Relaxed structures: amorphous SiO2/HfO2 with an oxide layer of 50% Ag and 50% Ta

Each slab has the added oxide between SiO2 below and HfO2 above. Learned potentials melted, quenched and relaxed it. DFT then relaxed only its middle, for up to 12 steps.

A slab (Ag4Hf24O108Si24Ta4), relaxed in r2SCAN:
164
Lattice="10.5 0 0 0 10.5 0 0 0 29" pbc="T T F"
O 3.448 8.718 5.2
O 6.03 9.548 5.33
O 0.634 7.739 5.355
O 8.596 8.468 5.689
O 4.009 0.845 5.797
Si 2.166 7.961 5.926
Si 4.506 9.771 5.912
O 7.993 0.663 5.962
O 9.42 3.087 6.08
Si 7.485 9.611 6.103
O 9.349 5.873 6.172
O 2.666 6.396 6.152
Si 9.773 7.464 6.245
O 10.472 0.589 6.346
O 3.148 3.468 6.264
Si 9.185 1.55 6.64
Si 3.411 1.947 6.859
Si 9.834 4.478 6.885
Si 2.521 4.906 6.86
O 0.948 4.583 7.034
O 1.863 9.152 7.041
Si 1.078 0.036 7.402
O 2.069 1.305 7.517
O 4.611 9.432 7.509
O 7.209 9.273 7.666
O 10.144 7.732 7.821
O 8.902 1.745 8.24
O 4.399 2.02 8.157
O 3.348 5.159 8.218
O 9.188 4.302 8.374
Si 5.838 8.989 8.464
O 0.243 10.16 8.742
O 5.655 7.423 8.852
Si 10.371 8.651 9.138
Si 8.88 2.983 9.286
Si 4.587 1.041 9.521
O 5.681 10.232 9.529
Si 3.55 5.075 9.824
O 7.438 3.268 9.943
O 1.2 8.187 9.927
O 3.225 0.446 10.109
O 7.66 6.127 10.108
O 5.105 5.349 10.226
Si 6.117 6.594 10.172
O 9.134 8.318 10.163
O 2.676 6.305 10.416
O 9.881 2.566 10.498
O 10.388 6.038 10.47
Ag 3.45 8.778 10.475
O 5.241 2.064 10.599
O 3.048 3.748 10.588
Si 8.973 6.792 10.77
Si 1.24 6.875 10.894
Si 6.623 2.608 11.164
O 6.001 7.704 11.346
O 7.499 1.298 11.652
Si 10.203 2.791 12.073
Si 2.709 3.597 12.194
O 1.294 2.798 12.264
Ag 3.495 0.266 12.385
O 6.42 3.622 12.417
O 8.769 6.779 12.388
O 1.198 7.283 12.417
O 9.592 4.207 12.506
Si 5.638 8.272 12.829
O 2.833 5.031 12.885
O 3.678 2.542 12.991
O 6.079 9.878 12.995
O 9.626 1.573 13.145
O 4.119 7.952 13.126
Ta 7.773 0.454 13.3
O 8.69 9.253 13.269
Si 8.315 7.731 13.629
O 6.704 7.566 13.846
Hf 2.513 6.774 13.904
Si 6.578 3.46 14.051
O 6.955 1.875 14.22
Hf 9.621 5.101 14.261
Si 3.823 2.528 14.646
O 7.717 4.424 14.626
O 2.062 8.714 14.713
O 5.178 3.44 14.877
O 10.472 3.442 14.93
O 0.994 5.772 14.89
O 9.037 7.037 14.878
O 3.769 0.907 14.988
Ta 10.111 1.658 15.226
Ag 5.857 9.852 15.305
O 8.557 0.444 15.36
O 1.15 0.747 15.414
O 2.664 3.31 15.38
O 3.358 6.369 15.695
Ta 2.643 9.935 15.883
Hf 1.974 4.796 16.504
Ag 8.28 8.025 16.6
O 4.189 8.913 16.596
O 9.452 2.245 16.933
O 5.685 0.73 17.081
Hf 7.657 1.104 17.339
O 0.056 4.967 17.373
O 3.901 4.781 17.527
Hf 3.976 6.912 17.543
O 1.695 9.627 17.466
O 6.929 3.032 17.584
O 7.286 9.472 17.796
O 1.558 2.939 17.896
O 5.983 6.138 17.979
O 2.033 6.416 18.009
Ta 5.543 4.066 18.305
Hf 10.121 3.397 18.521
Hf 5.23 9.968 18.58
O 8.896 0.725 18.899
O 3.856 8.394 19.038
O 3.583 0.542 19.074
O 9.081 7.571 19.077
O 4.448 2.914 19.209
Hf 0.342 6.226 19.17
O 9.038 4.943 19.292
Hf 2.166 9.542 19.427
Hf 2.579 2.329 19.494
Hf 7.463 6.28 19.481
Hf 8.19 9.522 19.629
O 6.448 0.374 19.831
O 0.973 4.329 19.921
O 6.344 4.576 19.944
O 1.215 0.861 19.961
O 1.021 7.965 19.98
O 6.592 8.047 19.963
O 2.41 2.64 21.605
O 7.66 2.63 21.606
O 2.413 6.128 21.6
O 7.662 6.132 21.603
O 2.412 9.631 21.604
O 7.663 9.626 21.605
O 5.135 2.629 21.799
O 10.383 2.634 21.796
O 5.137 6.129 21.796
O 10.386 6.132 21.793
O 5.136 9.629 21.796
O 10.388 9.635 21.798
Hf 1 0.885 22.089
Hf 6.251 0.879 22.089
Hf 1.003 4.383 22.086
Hf 6.252 4.381 22.088
Hf 1.003 7.881 22.084
Hf 6.255 7.879 22.089
Hf 3.666 2.631 23.187
Hf 8.917 2.631 23.189
Hf 3.667 6.129 23.184
Hf 8.92 6.13 23.186
Hf 3.668 9.628 23.186
Hf 8.918 9.629 23.188
O 2.374 0.887 23.558
O 4.814 0.878 23.611
O 7.623 0.88 23.559
O 10.064 0.882 23.614
O 2.375 4.387 23.562
O 4.817 4.38 23.612
O 7.626 4.384 23.559
O 10.067 4.382 23.612
O 2.376 7.88 23.556
O 4.816 7.879 23.613
O 7.627 7.881 23.562
O 10.068 7.88 23.608

A slab (Ag4Hf24O108Si24Ta4), relaxed in r2SCAN:
164
Lattice="10.5 0 0 0 10.5 0 0 0 29" pbc="T T F"
O 0.962 0.732 5.213
O 6.463 9.793 5.159
O 8.982 10.395 5.22
O 3.79 0.089 5.441
O 8.366 7.775 5.397
O 9.45 2.54 5.461
O 7.145 3.904 5.54
Si 7.912 9.303 5.738
Si 9.97 1.032 5.82
O 9.337 5.275 5.77
O 4.889 5.607 5.843
O 4.597 8.189 5.888
Si 5.062 9.721 5.997
Si 2.286 0.317 6.077
O 4.737 3.018 6.083
Si 8.681 3.822 6.108
Si 5.747 4.28 6.275
Si 9.066 6.73 6.452
Si 4.341 6.861 6.748
O 0.046 7.358 6.782
O 1.889 9.407 6.788
O 2.49 1.681 6.95
O 2.732 6.909 7.094
Si 3.699 2.698 7.273
Si 1.471 7.931 7.346
O 9.979 0.842 7.436
O 7.829 9.237 7.372
O 5.452 10.163 7.536
O 8.748 3.639 7.728
O 8.011 6.479 7.712
O 3.157 4.156 7.813
O 6.177 4.528 7.826
O 5.326 6.929 8.058
Si 6.609 5.971 8.432
Si 6.807 9.943 8.427
O 4.516 2.015 8.492
O 0.675 4.201 8.452
O 7.692 0.786 8.781
Si 9.31 0.822 8.907
O 1.166 8.144 8.934
Si 9.712 3.724 9.018
Si 2.135 4.021 9.137
O 9.742 2.215 9.659
O 9.879 10.021 9.7
O 2.508 2.578 9.902
O 6.305 9.415 9.86
Si 4.095 2.103 10.013
O 7.037 6.122 9.959
Si 0.081 8.594 10.054
O 9.246 4.776 10.155
O 9.452 7.436 10.248
O 2.164 5.05 10.379
Si 8.524 6.159 10.638
O 4.392 0.693 10.74
O 4.927 3.302 10.709
Si 5.787 10.288 11.176
O 0.911 8.838 11.434
O 6.899 0.761 11.748
Si 2.138 5.215 12.008
O 5.719 5.334 12.142
O 2.493 6.781 12.138
Si 4.912 3.966 12.167
O 8.207 6.198 12.219
O 5.167 9.239 12.205
Ag 2.565 0.623 12.332
Ag 8.764 1.537 12.451
O 3.359 4.282 12.619
Si 1.689 8.092 12.656
O 0.874 4.779 12.891
Si 6.855 5.99 13.106
O 2.811 9.052 13.349
O 5.258 2.929 13.352
O 10.45 2.322 13.569
O 6.292 7.328 13.778
O 0.712 7.695 13.864
Ta 4.805 8.539 14.002
Ag 6.644 0.846 14.123
O 7.084 4.857 14.221
O 3.112 1.268 14.426
Ag 0.748 0.394 14.643
Ta 0.402 3.778 14.568
Ta 3.828 2.872 14.706
O 8.836 0.476 15.129
O 2.229 3.838 15.144
O 9.458 4.864 15.138
O 3.744 7.446 15.146
O 5.404 9.768 15.129
Hf 1.833 7.872 15.507
Si 7.906 4.685 15.597
O 7.656 3.14 16.121
O 4.876 2.777 16.182
O 10.489 2.696 16.304
O 1.24 9.534 16.37
Ta 8.761 1.54 16.548
O 1.334 6.363 16.556
O 7.362 5.685 16.698
O 7.205 0.879 17.478
Hf 6.014 2.693 17.931
O 7.357 8.21 17.945
O 9.921 0.928 17.954
O 5.171 4.611 18.147
O 9.963 7.974 18.097
O 4.859 0.999 18.226
Hf 6.316 6.448 18.203
O 4.878 7.992 18.156
O 10.435 4.57 18.27
Hf 0.573 9.721 18.338
Hf 0.699 2.6 18.442
Hf 0.803 6.46 18.457
Hf 6.139 9.743 18.465
O 7.653 3.353 18.85
O 1.979 8.332 18.788
O 1.805 0.76 18.927
O 2.59 3.105 19.007
O 2.527 5.997 19.447
O 7.688 6.194 19.598
Hf 3.584 1.176 19.711
Hf 3.874 4.533 19.693
Hf 8.973 4.519 19.725
Hf 3.639 7.844 19.715
Hf 8.652 8.156 19.704
O 7.248 9.62 20.006
O 4.935 2.753 20.113
O 10.267 2.872 20.14
O 10.163 9.527 20.142
O 4.477 9.765 20.061
O 4.988 6.285 20.156
O 10.146 6.317 20.193
O 3.703 0.999 21.825
O 8.956 1.005 21.811
O 3.704 4.488 21.832
O 8.956 4.5 21.811
O 3.706 7.987 21.824
O 8.958 7.998 21.808
O 0.981 1.001 22.02
O 6.226 1.001 22.008
O 0.981 4.499 22.023
O 6.228 4.499 22.014
O 0.984 8.001 22.015
O 6.23 7.997 22.005
Hf 5.109 2.749 22.31
Hf 10.365 2.751 22.302
Hf 5.111 6.247 22.309
Hf 10.367 6.251 22.299
Hf 5.113 9.747 22.302
Hf 10.368 9.751 22.3
Hf 2.449 0.997 23.411
Hf 7.697 1.001 23.393
Hf 2.446 4.496 23.416
Hf 7.7 4.501 23.396
Hf 2.448 7.996 23.409
Hf 7.699 8 23.391
O 1.296 2.748 23.84
O 3.74 2.741 23.789
O 6.548 2.75 23.83
O 8.987 2.754 23.768
O 3.739 6.245 23.784
O 1.296 6.251 23.836
O 6.549 6.254 23.83
O 8.988 6.254 23.763
O 1.297 9.748 23.837
O 3.74 9.742 23.772
O 6.548 9.751 23.823
O 8.987 9.751 23.761

A slab (Ag4Hf24O108Si24Ta4), relaxed in r2SCAN:
164
Lattice="10.5 0 0 0 10.5 0 0 0 29" pbc="T T F"
O 3.967 4.629 5.017
O 3.258 1.998 5.252
O 1.226 3.705 5.308
O 4.621 7.228 5.35
Si 2.859 3.557 5.612
O 6.643 5.344 5.68
Si 5.016 5.669 5.764
O 6.356 9.007 6.014
O 9.648 1.973 6.081
O 9.304 4.615 6.06
O 8.404 7.239 6.118
O 3.869 9.921 6.069
O 8.76 9.915 6.242
Si 10.417 3.417 6.291
Si 4.815 8.59 6.284
Si 8.084 5.656 6.445
Si 3.644 0.997 6.499
Si 7.81 8.662 6.646
Si 8.967 0.831 7.029
O 5.014 1.647 7.088
O 2.965 3.715 7.223
O 4.716 5.544 7.342
O 2.458 1.23 7.641
O 7.546 1.38 7.587
O 0.539 3.223 7.81
O 4.599 8.04 7.813
O 2.336 6.853 7.997
O 8.011 5.58 8.073
Si 6.07 1.26 8.235
Si 2.073 2.758 8.176
Si 3.93 6.607 8.24
O 9.85 0.458 8.324
O 7.625 8.585 8.28
O 5.637 10.237 8.603
O 10.43 6.488 8.797
O 0.984 8.976 8.889
Si 1.247 7.381 9.08
Si 9.061 5.783 9.248
Si 6.743 9.355 9.404
O 6.05 2.103 9.622
Si 0.161 10.205 9.585
O 2.235 3.019 9.747
O 9.322 4.303 9.809
O 4.131 6.137 9.766
O 7.607 0.052 10.14
O 1.172 0.77 10.325
O 8.37 6.667 10.391
O 6.088 8.379 10.496
O 1.849 7.114 10.58
Si 6.969 1.429 10.789
Si 1.433 2.257 10.936
O 9.941 9.519 10.923
Si 3.219 6.378 11.092
O 8.013 2.515 11.314
Si 9.155 3.646 11.261
O 0.01 2.808 11.436
O 2.89 5.02 11.852
Si 8.238 6.388 11.971
O 4.13 7.36 12.02
Si 5.682 7.802 11.964
O 6.14 0.886 12.052
O 2.351 2.496 12.283
O 8.736 4.863 12.281
O 6.671 6.566 12.349
Si 9.575 9.126 12.474
O 9.129 7.563 12.645
O 8.329 10.071 12.976
Si 2.313 4.069 13.056
O 5.91 8.96 13.06
Si 6.721 10.351 13.163
O 0.839 4.473 13.444
O 0.362 9.244 13.517
Ag 1.443 1.088 13.757
O 3.329 4.062 14.301
O 6.328 0.542 14.549
Ag 10.133 4.236 15.125
O 2.108 6.785 15.174
Ta 0.849 8.157 15.152
O 0.647 1.341 15.716
O 9.794 7.467 15.669
Hf 3.016 5.111 16.011
O 8.323 0.715 16.205
Ta 6.362 0.571 16.44
Ag 2.958 1.667 16.379
O 1.449 9.196 16.547
Ag 8.352 6.236 16.593
O 1.746 3.784 16.697
O 4.853 4.76 16.656
O 5.384 9.532 16.693
Ta 9.792 1.657 16.845
O 8.983 3.442 16.796
O 5.293 1.977 16.937
O 2.788 5.631 18.125
O 10.088 0.194 18.21
O 7.248 5.189 18.231
Hf 5.362 3.814 18.251
O 7.017 0.048 18.362
O 3.403 0.075 18.383
O 10.331 5.158 18.518
O 6.973 7.995 18.537
O 3.458 8.059 18.512
O 10.432 2.629 18.557
O 7.159 2.734 18.582
O 10.378 8.103 18.611
Hf 1.768 9.198 18.608
O 3.476 2.968 18.676
Hf 1.66 4.026 18.742
Hf 5.126 9.217 18.716
Ta 8.722 4.017 18.854
Hf 8.652 9.203 18.922
O 5.123 5.371 19.685
Hf 3.375 6.534 19.895
Hf 6.85 6.524 19.941
Hf 3.459 1.391 19.97
Hf 10.469 6.587 20.02
O 1.587 0.108 20.078
Hf 6.891 1.327 20.051
Hf 10.448 1.252 20.08
O 5.199 0.122 20.179
O 1.67 5.379 20.335
O 8.622 5.368 20.28
O 8.668 0.115 20.354
O 1.65 2.62 20.445
O 5.258 2.612 20.431
O 8.757 2.737 20.44
O 5.191 7.842 20.424
O 1.696 7.912 20.376
O 8.661 7.888 20.481
O 3.438 1.5 22.121
O 6.935 1.502 22.119
O 10.434 1.5 22.116
O 10.436 6.75 22.116
O 3.438 6.751 22.119
O 6.931 6.751 22.121
O 3.439 4.027 22.312
O 6.933 4.028 22.313
O 10.438 4.026 22.311
O 3.439 9.277 22.312
O 6.934 9.279 22.311
O 10.436 9.277 22.311
Hf 1.688 2.912 22.599
Hf 5.186 2.91 22.603
Hf 8.685 2.912 22.601
Hf 1.687 8.163 22.598
Hf 5.187 8.16 22.602
Hf 8.685 8.163 22.6
Hf 3.439 0.246 23.703
Hf 6.937 0.248 23.703
Hf 10.437 0.25 23.701
Hf 3.438 5.497 23.703
Hf 6.935 5.496 23.705
Hf 10.438 5.497 23.7
O 1.683 1.543 24.073
O 5.19 1.541 24.079
O 8.688 1.542 24.076
O 1.689 4.349 24.126
O 5.185 4.347 24.134
O 8.686 4.348 24.127
O 1.684 6.791 24.07
O 5.186 6.79 24.077
O 8.688 6.788 24.07
O 1.689 9.601 24.124
O 5.187 9.598 24.13
O 8.685 9.599 24.127

A slab (Ag4Hf24O108Si24Ta4), relaxed in r2SCAN:
164
Lattice="10.5 0 0 0 10.5 0 0 0 30" pbc="T T F"
O 2.502 4.258 5.498
O 5.231 5.897 5.72
O 10.445 3.09 5.917
Si 3.899 4.96 6.148
O 7.493 2.953 6.342
O 7.966 6.501 6.377
Si 1.437 3.488 6.511
O 4.702 3.563 6.475
Si 9.06 3.06 6.857
Si 6.396 6.218 6.864
O 0.376 6.528 6.89
O 3.147 6.063 7.12
O 2.119 2.193 7.175
Si 6.14 3.351 7.224
Si 9.309 6.097 7.26
O 9.16 4.525 7.501
O 5.918 7.503 7.72
O 6.425 4.864 7.801
Si 1.668 5.991 7.811
O 9.197 1.808 7.89
O 1.319 4.409 7.871
O 5.834 2.175 8.294
O 3.481 0.656 8.54
O 5.696 10.062 8.459
Si 2.323 1.757 8.728
O 9.209 6.753 8.708
Si 6.169 8.598 8.88
Si 5.029 0.92 8.959
O 7.749 8.847 9.071
O 0.892 1.212 9.249
O 1.892 6.64 9.29
Si 9.854 1.72 9.373
Si 8.891 7.896 9.723
O 2.882 2.778 9.855
O 10.213 8.809 9.903
O 9.868 3.25 9.957
O 9.025 0.806 10.394
O 5.46 8.377 10.371
O 4.994 1.395 10.538
Si 1.874 6.38 10.898
O 1.251 4.895 10.979
O 8.546 6.927 10.991
Si 3.805 2.339 11.142
Si 0.117 3.801 11.271
Si 0.325 9.024 11.388
O 7.056 10.068 11.504
O 1.302 10.284 11.583
O 3.287 6.207 11.706
O 1.083 7.595 11.679
Si 8.498 0.216 11.822
Si 5.937 8.964 11.841
O 4.148 3.729 11.87
O 0.695 2.492 12.012
O 9.605 4.671 12.194
Si 8.565 5.9 12.232
O 3.055 1.469 12.266
O 9.487 9.418 12.256
Si 1.494 1.14 12.502
O 7.166 5.121 12.563
O 6.602 7.692 12.586
Si 3.599 4.978 12.748
O 8.457 1.208 13.039
O 4.986 9.552 13.034
O 8.868 6.88 13.524
O 2.321 4.854 13.768
O 4.81 5.2 13.782
Si 7.445 7.542 13.94
O 1.038 0.868 13.993
Si 6.38 4.964 13.975
Ag 9.43 2.735 14.197
O 6.903 3.642 14.71
Ag 9.277 10.368 14.733
O 6.737 6.337 14.833
O 7.168 8.766 14.932
Ta 5.198 10.079 14.93
Ag 1.545 9.454 14.955
O 6.102 1.187 15.146
O 3.548 0.055 15.246
Ta 1.379 5.178 15.441
O 0.132 3.911 15.538
O 0.531 6.835 15.666
Si 6.716 2.511 15.903
Ag 1.027 1.587 16.134
O 8.172 2.004 16.458
O 5.399 9.082 16.634
O 8.471 7.08 16.714
Ta 6.66 7.489 16.788
O 9.226 9.536 16.822
O 5.699 3.15 16.942
O 2.288 4.966 17.024
O 1.479 8.847 17.026
O 5.722 5.991 17.228
Ta 10.272 7.896 17.193
Hf 8.888 0.698 17.83
O 0.456 0.998 18.206
O 6.969 0.489 18.543
O 10.189 6.387 18.459
O 3.709 0.474 18.624
Hf 5.579 4.319 18.581
O 6.852 8.232 18.565
O 3.701 3.185 18.737
O 7.476 3.245 18.829
O 3.619 8.491 18.807
O 0.263 3.691 18.919
O 0.065 8.825 18.95
Hf 1.957 9.818 18.853
Hf 5.34 9.771 18.949
Hf 2.228 4.536 19.044
Hf 8.926 4.654 19.336
O 4.106 5.583 19.43
O 7.029 5.605 19.425
O 9.035 1.004 19.895
Hf 3.717 1.848 20.242
Hf 0.283 2.046 20.187
O 1.774 6.13 20.205
Hf 7.138 1.845 20.269
Hf 3.545 7.25 20.327
Hf 0.109 7.37 20.338
O 1.881 0.785 20.368
Hf 7.353 7.328 20.378
O 5.425 0.625 20.52
O 5.507 3.223 20.62
O 9.074 6.043 20.743
O 5.457 8.321 20.709
O 1.919 8.604 20.737
O 2.053 3.3 20.753
O 9.015 3.317 20.842
O 8.872 8.552 20.82
O 0.205 2.111 22.425
O 3.702 2.111 22.425
O 7.204 2.113 22.424
O 0.206 7.361 22.427
O 3.704 7.361 22.428
O 7.207 7.362 22.427
O 0.21 4.638 22.622
O 3.709 4.637 22.621
O 7.21 4.64 22.619
O 0.209 9.887 22.621
O 3.708 9.887 22.621
O 7.209 9.888 22.618
Hf 1.959 3.523 22.911
Hf 5.459 3.524 22.909
Hf 8.959 3.525 22.909
Hf 1.958 8.773 22.913
Hf 5.458 8.775 22.91
Hf 8.958 8.774 22.911
Hf 0.209 0.86 24.009
Hf 3.709 0.86 24.009
Hf 7.21 0.86 24.008
Hf 0.211 6.109 24.012
Hf 3.711 6.108 24.012
Hf 7.21 6.109 24.011
O 1.955 2.153 24.384
O 5.456 2.154 24.38
O 8.956 2.154 24.38
O 1.962 4.961 24.436
O 5.462 4.962 24.435
O 8.96 4.962 24.435
O 1.956 7.402 24.387
O 5.456 7.404 24.383
O 8.959 7.404 24.384
O 1.959 10.211 24.435
O 5.46 10.213 24.434
O 8.959 10.212 24.435

A slab (Ag4Hf24O108Si24Ta4), relaxed in r2SCAN:
164
Lattice="10.5 0 0 0 10.5 0 0 0 29" pbc="T T F"
O 4.016 4.548 5.207
O 1.372 5.433 5.326
O 9.2 5.596 5.279
O 5.059 8.904 5.288
O 6.581 5.103 5.413
O 3.246 7.139 5.387
O 7.426 7.683 5.452
O 7.062 10.428 5.525
O 5.934 2.507 5.571
O 8.515 2.015 5.674
O 2.529 9.743 5.665
O 0.161 3.307 5.847
Si 2.9 5.617 5.794
Si 5.436 4.038 5.878
Si 7.759 6.128 5.861
O 0.315 0.647 5.977
Si 0.003 4.905 6
Si 3.629 8.592 5.958
Si 6.535 8.962 5.954
Si 7.073 1.446 6.105
Si 9.963 1.967 6.377
Si 1.467 10.311 6.75
O 2.956 5.472 7.42
O 5.168 4.098 7.494
O 7.894 6.068 7.472
O 0.84 8.974 7.468
O 10.377 5.223 7.599
O 3.792 8.636 7.594
O 6.391 8.9 7.593
O 7.075 1.338 7.723
O 2.117 0.875 7.824
O 9.82 1.981 7.997
O 5.305 6.587 7.953
Si 4.356 5.309 8.218
O 4.625 1.343 8.302
Si 5.158 8.145 8.336
Si 9.157 5.873 8.452
O 9.664 7.345 8.923
Si 0.069 8.678 8.874
Si 3.188 1.15 9.02
Si 6.098 1.6 8.97
O 9.691 10.024 9.083
Si 9.809 1.109 9.341
O 6.513 3.04 9.62
O 8.65 4.859 9.616
O 4.049 5.254 9.791
O 5.063 8.283 9.922
O 3.185 2.457 10.016
O 3.036 10.393 10.031
O 1.128 8.557 10.083
O 6.1 0.506 10.169
O 0.604 1.543 10.237
O 8.575 1.431 10.311
Si 7.447 4.122 10.427
O 6.406 5.223 10.93
Si 2.097 9.468 10.98
Si 4.827 5.285 11.222
Si 4.66 8.224 11.492
Si 3.507 2.579 11.616
Si 5.836 0.462 11.766
Si 0.834 1.391 11.848
O 8.077 3.438 11.763
O 3.11 8.546 11.797
Si 8.43 1.872 11.864
O 4.157 4.02 12.004
O 4.734 6.694 12.021
O 4.565 1.429 12.101
O 1.268 10.35 12.063
O 5.555 9.406 12.184
O 2.046 2.357 12.34
O 7.207 1.006 12.497
O 9.892 1.651 12.592
O 9.029 7.602 13.319
Ag 7.586 8.956 14.105
O 7.112 5.703 14.277
Ta 9.04 6.365 14.649
O 9.537 4.44 14.799
O 6.168 10.205 15.068
Ag 10.102 1.718 15.182
O 2.331 4.721 15.34
O 0.326 6.543 15.358
Ag 2.629 7.044 15.494
O 4.555 1.893 15.598
O 8.013 1.874 15.799
O 4.922 4.468 15.801
Ta 6.133 5.892 15.863
O 4.907 7.274 16.016
Ta 6.338 1.194 16.096
O 1.506 2.497 16.088
Ta 3.366 3.307 16.109
Hf 0.442 4.525 16.143
O 8.096 6.892 16.249
Ag 3.975 9.784 16.232
O 6.808 0.455 17.733
O 2.799 0.543 17.762
O 10.101 3.257 17.822
O 0.029 5.712 17.785
O 6.398 5.762 17.777
O 10.13 0.676 17.919
O 6.785 3.072 17.911
O 3.11 3.306 17.931
O 3.066 5.951 18.037
O 3.08 8.432 18.028
O 10.11 8.287 18.119
O 6.574 8.314 18.189
Hf 1.345 1.774 18.257
Hf 8.413 1.912 18.273
Hf 8.33 7.252 18.32
Hf 4.777 7.198 18.392
Hf 1.404 7.152 18.507
Hf 6.521 4.334 19.452
Hf 10.168 4.528 19.523
O 8.395 5.648 19.473
Hf 10.091 9.814 19.548
Hf 3.147 9.949 19.515
Hf 3.207 4.554 19.604
Hf 6.523 9.867 19.572
O 4.868 0.401 19.654
O 8.323 0.474 19.728
O 1.326 0.479 19.839
O 4.917 5.741 19.765
O 1.362 3.171 19.875
O 8.44 3.157 19.941
O 1.351 5.735 19.937
O 4.844 3.289 20.03
O 4.779 8.417 20.011
O 8.391 8.444 20.011
O 1.354 8.464 20.023
O 3.11 4.339 21.655
O 6.612 4.341 21.655
O 10.11 4.339 21.654
O 3.108 9.592 21.667
O 6.611 9.591 21.665
O 10.108 9.591 21.67
O 3.11 1.811 21.854
O 6.607 1.812 21.855
O 10.108 1.812 21.856
O 3.11 7.065 21.859
O 6.608 7.064 21.858
O 10.11 7.064 21.86
Hf 1.359 2.926 22.136
Hf 4.859 2.925 22.139
Hf 8.358 2.926 22.137
Hf 4.86 8.177 22.149
Hf 1.359 8.179 22.152
Hf 8.359 8.178 22.15
Hf 3.109 0.342 23.249
Hf 6.609 0.34 23.248
Hf 3.109 5.587 23.241
Hf 6.608 5.587 23.241
Hf 10.108 5.586 23.241
Hf 10.107 0.344 23.25
O 1.359 4.291 23.611
O 4.86 4.291 23.612
O 8.361 4.292 23.611
O 1.36 9.546 23.626
O 4.863 9.543 23.623
O 8.357 9.545 23.626
O 1.359 1.487 23.666
O 4.857 1.485 23.669
O 8.357 1.487 23.667
O 1.359 6.731 23.67
O 4.857 6.731 23.671
O 8.357 6.732 23.67

A slab (Ag4Hf24O108Si24Ta4), relaxed in r2SCAN:
164
Lattice="10.5 0 0 0 10.5 0 0 0 29" pbc="T T F"
O 4.233 2.712 5.133
O 6.726 3.791 5.063
O 1.91 1.123 5.523
O 9.252 4.657 5.559
Si 5.255 3.833 5.748
O 4.84 5.424 5.727
O 0.233 6.815 5.877
O 0.331 9.541 5.898
Si 3.357 1.663 6.05
Si 7.985 3.82 6.091
O 4.16 0.255 6.277
O 8.288 2.269 6.41
O 8.543 8.26 6.352
Si 10.364 5.351 6.515
Si 10.164 8.204 6.511
Si 1.011 0.326 6.624
O 1.026 4.237 6.658
O 6.202 9.382 6.751
O 4.175 7.852 6.883
Si 4.406 6.244 7.093
Si 4.647 9.438 7.13
O 10.489 1.35 7.33
O 2.946 2.609 7.33
O 5.408 3.419 7.345
Si 7.622 9.087 7.405
O 7.623 4.59 7.481
O 3.037 5.492 7.484
Si 8.918 1.454 7.648
Si 2.288 4.052 7.659
O 8.337 10.475 7.742
O 1.908 10.267 7.848
O 9.9 5.67 8.047
O 10.433 8.205 8.126
Si 6.268 4.406 8.335
O 5.475 5.844 8.302
O 4.267 9.809 8.671
O 7.386 8.302 8.79
O 8.599 2.178 9.046
Si 10.288 6.881 9.053
Si 2.72 9.948 9.193
O 1.956 3.979 9.26
O 2.485 8.342 9.634
O 6.597 3.788 9.774
O 0.989 6.314 9.959
O 9.187 7.154 10.2
Si 7.658 2.644 10.276
Si 7.939 8.148 10.288
O 2.311 0.376 10.397
Si 1.845 5.034 10.486
O 3.317 5.874 10.627
Si 3.322 7.439 10.606
O 6.83 1.318 10.704
O 8.368 9.595 10.874
O 6.766 7.507 11.194
O 8.541 3.125 11.527
O 4.274 8.201 11.569
Si 7.445 0.178 11.684
Ag 3.649 1.013 11.868
O 1.478 4.501 11.916
Si 5.793 8.308 12.212
O 6.17 9.861 12.215
Ag 1.245 10.146 12.225
O 8.378 0.845 12.805
Si 8.895 2.398 12.977
O 10.45 2.47 13.325
O 4.731 1.317 13.53
Ag 10.216 7.257 13.733
O 5.806 7.777 13.668
O 9.71 5.205 13.788
Hf 0.916 4.18 13.864
O 0.655 9.14 13.967
O 7.983 3.055 14.147
O 4.814 5.47 14.2
O 2.854 3.375 14.45
O 1.849 5.782 14.814
O 7.392 6.071 14.815
Si 5.87 6.603 14.78
Si 4.014 4.341 15.059
Ta 4.145 1.445 15.226
O 2.473 0.486 15.299
Ta 8.418 4.487 15.314
O 5.12 3.218 15.54
Ta 1.204 9.605 15.722
O 2.821 8.285 15.854
O 10.133 4.037 16.035
O 5.331 0.338 16.127
O 5.401 7.296 16.124
Ag 7.814 0.035 16.158
O 10.165 0.143 16.171
Ta 2.269 6.619 16.432
O 3.687 4.998 16.515
O 0.524 7.699 16.483
O 7.264 4.079 16.689
O 3.796 2.099 17.318
Hf 5.397 3.878 17.695
O 1.458 9.792 17.778
O 1.138 5.65 17.853
O 9.027 5.772 17.946
O 6.526 9.315 17.93
O 6.301 2.104 18.05
O 9.13 2.23 17.993
Hf 5.229 7.636 18.069
O 1.225 2.345 18.162
Hf 10.185 3.958 18.212
O 6.029 5.748 18.166
O 9.302 9.165 18.178
Hf 5.093 0.435 18.255
Hf 10.246 0.549 18.288
O 3.343 6.783 18.257
Hf 10.175 7.37 18.374
Si 2.78 2.335 18.606
O 4.079 9.21 18.712
O 3.392 3.816 19.072
O 3.315 0.994 19.403
Hf 7.557 5.685 19.534
Hf 7.655 2.258 19.556
Hf 2.318 5.531 19.562
Hf 7.725 9.228 19.586
Hf 2.291 9.549 19.56
O 8.715 0.508 19.745
O 8.736 4.005 19.709
O 1.178 7.569 19.825
O 6.212 3.939 19.875
O 0.809 4.31 19.942
O 8.731 7.405 19.86
O 6.18 7.55 19.943
O 0.814 0.319 20.015
O 6.182 0.448 19.989
O 2.111 2.269 21.637
O 7.361 2.272 21.636
O 2.109 5.759 21.638
O 7.36 5.762 21.638
O 2.107 9.26 21.634
O 7.357 9.265 21.633
O 4.833 2.262 21.837
O 10.082 2.263 21.831
O 4.831 5.76 21.837
O 10.081 5.762 21.834
O 4.829 9.258 21.831
O 10.08 9.263 21.825
Hf 0.695 0.513 22.116
Hf 5.942 0.51 22.118
Hf 0.697 4.012 22.121
Hf 5.948 4.012 22.124
Hf 0.694 7.512 22.117
Hf 5.943 7.509 22.12
Hf 3.359 2.259 23.224
Hf 8.609 2.261 23.22
Hf 3.357 5.757 23.226
Hf 8.609 5.762 23.223
Hf 3.356 9.256 23.221
Hf 8.608 9.262 23.216
O 2.061 0.513 23.59
O 4.501 0.504 23.643
O 7.312 0.515 23.59
O 9.753 0.51 23.641
O 2.064 4.012 23.599
O 4.507 4.008 23.65
O 7.315 4.015 23.6
O 9.757 4.01 23.644
O 2.06 7.509 23.593
O 4.502 7.509 23.648
O 7.313 7.516 23.591
O 9.753 7.515 23.642
